Relaxed surfaces of HfSc2As2SiO12 (Imma)

Miller indices refer to the conventional cell with roughly a = 6.7 Å, b = 6.7 Å, c = 18.2 Å. A slab's termination, or an adsorbate's site, needn't be the most stable one. Unless it was free, the lattice is the bulk crystal's, which may come from another functional.

A (010) slab (16 As, 8 Hf, 96 O, 16 Sc and 8 Si atoms), relaxed in r2SCAN:
144
Lattice="6.6646 0 0 0 18.2861 0 0 0 27.5273" pbc="T T F"
O 0 0.94 7.518
O 3.332 8.203 7.518
O 0 13.21 7.5
O 3.332 14.219 7.5
O 3.332 1.828 7.587
O 0 7.315 7.587
As 0 2.252 8.581
O 1.245 3.367 8.583
O 5.42 3.367 8.583
O 2.087 5.776 8.583
O 4.577 5.776 8.583
As 3.332 6.891 8.581
O 2.136 11.784 8.637
O 4.529 11.784 8.637
As 3.332 13.028 8.643
As 0 14.401 8.643
O 1.197 15.645 8.637
O 5.468 15.645 8.637
Si 3.332 0.705 8.723
Si 0 8.438 8.723
O 1.232 9.543 8.719
O 5.432 9.543 8.719
O 2.1 17.887 8.719
O 4.565 17.887 8.719
Sc 3.332 3.449 8.77
Sc 0 5.694 8.77
Hf 3.332 9.888 8.811
Hf 0 17.541 8.811
Sc 0 11.402 8.931
Sc 3.332 16.028 8.931
O 0 1.172 9.978
O 3.332 1.71 10.033
O 0 7.433 10.033
O 3.332 7.971 9.978
O 0 13.418 10.032
O 3.332 14.011 10.032
O 3.332 4.189 10.807
O 0 4.954 10.807
O 3.332 10.288 10.866
O 0 10.99 10.908
O 3.332 16.439 10.908
O 0 17.141 10.866
O 2.061 0.277 12.106
O 4.603 0.277 12.106
Hf 0 0.788 12.067
Sc 3.332 2.157 12.083
O 1.219 2.661 12.073
O 5.445 2.661 12.073
As 0 3.85 12.054
As 3.332 5.293 12.054
O 2.113 6.482 12.073
O 4.551 6.482 12.073
Sc 0 6.986 12.083
Hf 3.332 8.355 12.067
O 1.271 8.866 12.106
O 5.394 8.866 12.106
Si 0 9.904 12.133
As 3.332 11.463 12.115
O 2.074 12.534 12.111
O 4.591 12.534 12.111
Sc 0 12.825 12.125
Sc 3.332 14.604 12.125
O 1.259 14.895 12.111
O 5.406 14.895 12.111
As 0 15.967 12.115
Si 3.332 17.525 12.133
O 3.332 4.223 13.334
O 0 4.92 13.334
O 3.332 10.289 13.339
O 0 17.14 13.339
O 0 10.962 13.361
O 3.332 16.468 13.361
O 0 1.146 14.189
O 3.332 1.819 14.167
O 0 7.324 14.167
O 3.332 7.997 14.189
O 0 13.366 14.193
O 3.332 14.063 14.193
Si 3.332 0.761 15.394
As 0 2.319 15.412
O 1.259 3.391 15.417
O 5.406 3.391 15.417
Sc 3.332 3.682 15.403
Sc 0 5.461 15.403
O 2.074 5.752 15.417
O 4.591 5.752 15.417
As 3.332 6.824 15.412
Si 0 8.382 15.394
O 1.271 9.42 15.421
O 5.394 9.42 15.421
Sc 0 11.3 15.445
Sc 3.332 16.129 15.445
O 2.061 18.009 15.421
O 4.603 18.009 15.421
Hf 3.332 9.931 15.46
O 2.113 11.804 15.454
O 4.551 11.804 15.454
As 3.332 12.993 15.473
As 0 14.436 15.473
O 1.219 15.625 15.454
O 5.445 15.625 15.454
Hf 0 17.498 15.46
O 3.332 1.847 16.619
O 0 7.296 16.619
O 0 1.145 16.662
O 3.332 7.998 16.662
O 0 13.332 16.721
O 3.332 14.097 16.721
O 3.332 4.275 17.495
O 0 4.868 17.495
O 3.332 10.315 17.549
O 0 10.853 17.494
O 3.332 16.576 17.494
O 0 17.114 17.549
Sc 3.332 2.259 18.596
Sc 0 6.884 18.596
Hf 0 0.745 18.716
Hf 3.332 8.398 18.716
O 2.1 0.4 18.808
O 4.565 0.4 18.808
O 1.232 8.744 18.808
O 5.432 8.744 18.808
Si 0 9.848 18.804
Sc 0 12.592 18.758
Sc 3.332 14.837 18.758
Si 3.332 17.581 18.804
O 1.197 2.641 18.89
O 5.468 2.641 18.89
As 0 3.885 18.884
As 3.332 5.258 18.884
O 2.136 6.502 18.89
O 4.529 6.502 18.89
As 3.332 11.395 18.946
O 2.087 12.51 18.945
O 4.577 12.51 18.945
O 1.245 14.919 18.945
O 5.42 14.919 18.945
As 0 16.034 18.946
O 0 10.971 19.94
O 3.332 16.458 19.94
O 3.332 4.067 20.027
O 0 5.076 20.027
O 3.332 10.083 20.01
O 0 17.346 20.01

A (100) slab (16 As, 8 Hf, 96 O, 16 Sc and 8 Si atoms), relaxed in r2SCAN:
144
Lattice="6.6703 0 0 0 18.2861 0 0 0 27.5288" pbc="T T F"
O 5.003 3.416 7.342
O 1.668 14.87 7.342
O 1.668 2.452 7.557
O 1.668 8.759 7.65
O 5.003 9.527 7.65
O 5.003 15.834 7.557
O 3.801 1.081 8.642
O 6.204 1.081 8.642
As 5.003 2.349 8.578
As 1.668 3.778 8.615
O 0.406 4.879 8.582
O 2.929 4.879 8.582
O 3.742 13.407 8.582
O 6.264 13.407 8.582
As 5.003 14.508 8.615
As 1.668 15.937 8.578
O 0.466 17.205 8.642
O 2.869 17.205 8.642
O 3.796 7.238 8.727
O 6.21 7.238 8.727
Si 5.003 8.351 8.736
Si 1.668 9.935 8.736
O 0.461 11.048 8.727
O 2.874 11.048 8.727
Sc 5.003 5.435 8.806
Sc 1.668 7.136 8.756
Sc 5.003 11.15 8.756
Sc 1.668 12.851 8.806
Hf 1.668 0.806 8.934
Hf 5.003 17.48 8.934
O 5.003 3.329 9.944
O 1.668 14.957 9.944
O 1.668 2.698 9.993
O 5.003 15.588 9.993
O 1.668 8.94 10.098
O 5.003 9.346 10.098
O 1.668 0.327 10.882
O 5.003 5.702 10.859
O 1.668 6.49 10.857
O 5.003 11.796 10.857
O 1.668 12.584 10.859
O 5.003 17.96 10.882
Sc 5.003 3.614 12.046
Sc 1.668 14.672 12.046
Si 5.003 0.753 12.14
O 3.762 1.795 12.095
O 6.243 1.795 12.095
Sc 1.668 2.217 12.126
O 0.408 4.201 12.085
O 2.927 4.201 12.085
As 1.668 5.297 12.066
As 5.003 6.805 12.11
O 3.763 7.974 12.11
O 6.242 7.974 12.11
Hf 1.668 8.378 12.084
Hf 5.003 9.908 12.084
O 0.428 10.312 12.11
O 2.907 10.312 12.11
As 1.668 11.481 12.11
As 5.003 12.989 12.066
O 3.743 14.085 12.085
O 6.263 14.085 12.085
Sc 5.003 16.069 12.126
O 0.427 16.491 12.095
O 2.908 16.491 12.095
Si 1.668 17.533 12.14
O 1.668 6.463 13.304
O 5.003 11.823 13.304
O 1.668 0.303 13.386
O 5.003 5.751 13.38
O 1.668 12.535 13.38
O 5.003 17.983 13.386
O 5.003 3.392 14.149
O 1.668 8.84 14.143
O 5.003 9.446 14.143
O 1.668 14.894 14.149
O 1.668 2.68 14.225
O 5.003 15.606 14.225
Hf 1.668 0.765 15.445
O 3.763 1.169 15.419
O 6.242 1.169 15.419
As 5.003 2.338 15.419
O 0.408 4.942 15.444
O 2.927 4.942 15.444
Sc 1.668 6.926 15.402
O 3.762 7.348 15.434
O 6.243 7.348 15.434
Si 5.003 8.39 15.389
Si 1.668 9.896 15.389
O 0.427 10.938 15.434
O 2.908 10.938 15.434
Sc 5.003 11.36 15.402
O 3.743 13.344 15.444
O 6.263 13.344 15.444
As 1.668 15.948 15.419
O 0.428 17.117 15.419
O 2.907 17.117 15.419
Hf 5.003 17.521 15.445
As 1.668 3.846 15.462
Sc 5.003 5.529 15.483
Sc 1.668 12.757 15.483
As 5.003 14.44 15.462
O 1.668 8.817 16.647
O 5.003 9.47 16.647
O 1.668 2.653 16.672
O 5.003 3.441 16.67
O 1.668 14.845 16.67
O 5.003 15.633 16.672
O 1.668 0.203 17.431
O 5.003 18.083 17.431
O 1.668 6.445 17.536
O 5.003 11.841 17.536
O 5.003 5.814 17.585
O 1.668 12.472 17.585
Hf 1.668 8.337 18.595
Hf 5.003 9.949 18.595
Sc 5.003 3.708 18.722
Sc 1.668 14.578 18.722
Si 5.003 0.792 18.792
O 3.796 1.905 18.801
O 6.21 1.905 18.801
Sc 1.668 2.007 18.773
Sc 5.003 16.279 18.773
O 0.461 16.381 18.801
O 2.874 16.381 18.801
Si 1.668 17.494 18.792
O 0.406 4.264 18.947
O 2.929 4.264 18.947
As 1.668 5.365 18.913
O 3.801 8.062 18.887
O 6.204 8.062 18.887
O 0.466 10.224 18.887
O 2.869 10.224 18.887
As 5.003 12.921 18.913
O 3.742 14.022 18.947
O 6.264 14.022 18.947
As 5.003 6.794 18.951
As 1.668 11.492 18.951
O 1.668 0.384 19.879
O 5.003 17.902 19.879
O 1.668 6.691 19.972
O 5.003 11.595 19.972
O 5.003 5.727 20.187
O 1.668 12.559 20.187

A (011) slab (8 As, 4 Hf, 48 O, 8 Sc and 4 Si atoms), relaxed in r2SCAN:
72
Lattice="6.6646 0 0 3.3323 9.7323 0 0 0 27.9607" pbc="T T F"
O 3.332 1.674 7.578
O 6.665 0.983 7.817
O 1.312 3.552 7.956
O 5.352 3.552 7.956
Sc 3.332 3.556 8.17
As 6.665 2.616 8.317
Si 3.332 1.099 9.057
O 2.096 0.111 9.45
O 4.569 0.111 9.45
O 3.332 5.204 9.535
O 6.665 6.054 9.561
Hf 3.332 9.62 9.588
O 3.332 2.507 9.925
O 6.665 2.075 10.02
O 4.536 7.753 10.046
O 8.794 7.753 10.046
Sc 6.665 8.204 10.277
As 3.332 6.608 10.417
As 6.665 5.344 11.051
O 5.446 4.206 11.462
O 7.883 4.206 11.462
O 6.665 0.224 11.653
Sc 3.332 3.714 11.668
O 3.332 6.037 11.996
O 6.665 6.748 12.002
O 6.665 9.302 11.969
Hf 6.665 2.454 12.099
O 2.063 1.982 12.356
O 4.601 1.982 12.356
Si 3.332 1.01 12.73
As 3.332 9.269 13.219
O 4.588 8.23 13.524
O 8.742 8.23 13.524
O 3.332 4.146 13.712
Sc 6.665 8.012 13.777
O 6.665 1.045 13.989
O 6.665 3.527 13.972
O 3.332 0.426 14.249
Sc 3.332 6.292 14.184
O 5.409 6.074 14.437
O 7.92 6.074 14.437
As 6.665 5.035 14.741
Si 3.332 3.561 15.23
O 2.063 2.59 15.605
O 4.601 2.59 15.605
Hf 6.665 2.118 15.862
O 3.332 5.002 15.991
O 3.332 7.556 15.958
O 6.665 8.267 15.964
Sc 3.332 0.858 16.292
O 6.665 4.348 16.307
O 1.219 0.365 16.499
O 5.446 0.365 16.499
As 3.332 8.96 16.91
As 6.665 7.696 17.544
Sc 3.332 6.1 17.684
O 6.665 2.497 17.94
O 5.461 6.551 17.915
O 7.868 6.551 17.915
O 3.332 2.064 18.036
Hf 6.665 4.684 18.372
O 3.332 8.25 18.4
O 6.665 9.1 18.426
O 2.096 4.46 18.511
O 4.569 4.46 18.511
Si 3.332 3.473 18.903
As 6.665 1.956 19.644
Sc 3.332 1.016 19.79
O 1.312 1.02 20.005
O 5.352 1.02 20.005
O 6.665 3.588 20.143
O 3.332 2.898 20.383

A (110) slab (12 As, 6 Hf, 72 O, 12 Sc and 6 Si atoms), relaxed in r2SCAN:
108
Lattice="9.4292 0 0 -4.7146 9.143 0 0 0 29.7579" pbc="T T F"
O 5.911 2.301 7.721
O 8.27 1.005 7.908
O 1.663 2.552 7.886
O 0.451 5.209 8.038
O -2.668 5.55 7.958
O -3.922 8.148 7.995
Si 6.718 1.115 8.483
O 1.322 8.773 8.589
Hf 0.553 0.915 8.743
As 1.146 3.888 8.802
As -3.365 6.782 8.829
Sc 6.042 3.761 9.008
Sc 1.317 6.869 9.137
O 2.216 4.843 9.738
O 4.915 5.84 9.657
O 0.208 2.856 9.832
O 6.89 1.905 9.931
O -2.405 7.613 9.967
O 2.689 1.04 10.338
O 4.447 3.358 10.304
O 9.177 0.319 10.502
O -2.045 4.395 10.506
O 2.722 7.321 10.502
O -0.119 6.601 10.619
As 3.541 2.263 11.171
Sc 3.617 5.463 11.24
Sc -1.141 2.263 11.374
As -1.07 5.396 11.392
Si 3.582 8.391 11.386
Hf -1.368 8.392 11.486
O 4.466 1.092 12.06
O 2.704 3.316 12.156
O 4.478 7.335 12.222
O 7.39 0.279 12.269
O -0.231 4.239 12.251
O -1.922 6.489 12.376
O 6.779 2.672 12.831
O 5.038 4.94 12.755
O 2.11 5.746 12.775
O 0.329 8.017 12.833
O 0.301 1.829 12.866
O -2.695 8.86 12.867
Hf 5.919 0.759 13.656
Sc 1.232 3.643 13.681
As 5.889 3.842 13.674
As 1.21 6.81 13.681
Sc -3.565 6.943 13.743
Si 1.134 0.781 13.768
O 5.01 2.645 14.498
O 2.062 1.814 14.595
O 6.72 4.922 14.634
O 0.32 5.744 14.59
O 2.083 7.985 14.567
O -4.444 8.851 14.644
O 4.456 0.292 15.114
O 2.721 4.221 15.124
O 7.358 1.158 15.191
O -0.308 3.399 15.168
O -2.05 7.329 15.163
O 4.431 6.498 15.26
Sc 3.577 2.2 16.015
Si -1.122 8.362 15.99
As -1.198 2.333 16.077
As 3.552 5.301 16.084
Sc -1.22 5.5 16.077
Hf 3.522 8.384 16.102
O 2.707 0.283 16.891
O -0.317 1.126 16.924
O 2.662 6.471 16.927
O -0.289 7.314 16.892
O 7.331 3.397 16.983
O 4.404 4.203 17.003
O 1.934 2.654 17.382
O 4.963 1.808 17.536
O 0.243 4.904 17.507
O 2.052 8.864 17.488
O -2.691 5.827 17.602
O 4.975 8.051 17.698
Hf 1.38 0.751 18.271
Si 5.859 0.752 18.372
As 1.082 3.747 18.366
Sc 1.153 6.881 18.384
Sc 5.824 3.68 18.518
As -3.529 6.88 18.587
O 0.132 2.542 19.139
O 6.72 1.822 19.256
O 2.057 4.748 19.251
O 0.264 8.824 19.256
O -2.677 8.103 19.42
O 4.995 5.785 19.454
O 2.417 1.53 19.791
O 2.551 7.238 19.827
O -0.196 6.287 19.926
O -2.204 4.3 20.02
O 4.527 3.303 20.101
Sc 8.124 2.274 20.621
Sc 3.399 5.382 20.75
As 3.377 2.361 20.929
As -1.134 5.255 20.956
Hf -0.541 8.229 21.015
O 8.119 0.37 21.168
Si 2.723 8.028 21.275
O -0.439 3.934 21.72
O 3.934 0.995 21.763
O 2.68 3.593 21.8
O -1.651 6.591 21.872
O 1.171 8.138 21.85
O 3.53 6.842 22.036
